Relaxed structures from a DFT study of the aqueous cleavage of the Si-C bond of Si(OSiH3)3-CH3 (a cluster model of a low-k organosilicate) by HF2⁻; 3 further explicit waters

They can include metastable forms and fragments. Learned potentials proposed many of the starting structures.

The reactants' complex (1 C, 2 F, 19 H, 6 O and 4 Si atoms, charge -1, singlet), relaxed in B3LYP-D4 in a continuum of water:
32
pbc="F F F"
Si -2.439 2.39 2.239
O -1.131 1.435 1.946
Si -0.242 0.469 0.982
O -1.087 -0.924 0.742
Si -2.371 -1.783 1.342
O -0.079 1.172 -0.494
Si -1.053 1.729 -1.718
C 1.406 0.136 1.708
F 2.728 -2.851 -0.37
F 4.029 -0.991 -0.625
O 2.592 0.991 -1.708
O 1.097 -0.711 -3.417
O 0.285 -2.427 -1.362
H -3.539 2.048 1.307
H -2.875 2.166 3.636
H -2.056 3.809 2.054
H -3 -2.499 0.21
H -3.342 -0.854 1.966
H -1.886 -2.753 2.351
H -1.99 2.736 -1.164
H -0.182 2.351 -2.736
H -1.825 0.608 -2.302
H 1.296 -0.323 2.703
H 1.977 -0.553 1.068
H 1.981 1.069 1.815
H 3.384 -1.921 -0.493
H 1.812 1.122 -1.14
H 3.124 0.291 -1.261
H 1.662 -0.081 -2.92
H 0.759 -1.315 -2.718
H 1.168 -2.604 -0.958
H -0.205 -1.93 -0.683

The products' complex (1 C, 2 F, 19 H, 6 O and 4 Si atoms, charge -1, singlet), relaxed in B3LYP-D4 in a continuum of water:
32
pbc="F F F"
Si 2.135 -2.828 2.374
O 0.873 -2.382 1.415
Si 0.443 -0.964 0.663
O -0.513 0.155 1.461
Si -0.121 1.409 2.468
O 1.013 -0.619 -0.873
Si 2.426 0.074 -1.387
C -0.696 2.381 -1.461
F 1.873 -0.184 1.338
F -0.934 -1.69 0.005
O -3.208 0.156 0.693
O -3.396 -0.338 -2.076
O -0.811 -1.037 -2.952
H 1.928 -4.258 2.711
H 3.434 -2.69 1.671
H 2.172 -2.046 3.634
H -1.41 2.047 2.834
H 0.54 0.926 3.702
H 0.734 2.416 1.799
H 2.584 1.461 -0.895
H 2.346 0.101 -2.867
H 3.599 -0.738 -0.985
H -1.307 1.628 -0.946
H -0.349 1.972 -2.421
H -1.295 3.285 -1.642
H -0.501 -0.397 -3.61
H -2.486 -0.568 -2.368
H 0.172 2.632 -0.836
H -2.257 0.104 0.94
H -3.313 -0.152 -1.115
H -0.203 -0.92 -2.187
H -3.471 1.062 0.915

An intermediate (1 C, 2 F, 19 H, 6 O and 4 Si atoms, charge -1, singlet), relaxed in B3LYP-D4 in a continuum of water:
32
pbc="F F F"
Si 0.293 -2.472 -2.649
O -0.416 -1.621 -1.436
Si -0.069 -0.252 -0.549
O 0.9 -0.435 0.817
Si 0.76 -1.382 2.163
O -1.556 -0.636 0.485
Si -2.676 -1.811 0.172
C -0.712 1.431 -1.038
F 1.409 -0.007 -1.503
F -2.103 1.121 2.03
O 2.726 2.359 -1.476
O -0.013 2.976 2.433
O 2.328 1.941 1.274
H -0.595 -3.623 -2.94
H 1.625 -2.985 -2.245
H 0.435 -1.655 -3.879
H 2.12 -1.485 2.746
H -0.141 -0.783 3.174
H 0.279 -2.739 1.812
H -2.119 -3.179 0.291
H -3.309 -1.647 -1.159
H -3.732 -1.653 1.206
H -1.805 1.505 -0.956
H -0.412 1.683 -2.066
H -0.273 2.193 -0.374
H -1.88 0.358 1.375
H 2.24 1.512 -1.586
H 2.144 3.031 -1.862
H 0.802 2.639 1.997
H -0.694 2.299 2.259
H 1.929 1.058 1.122
H 2.516 2.257 0.362
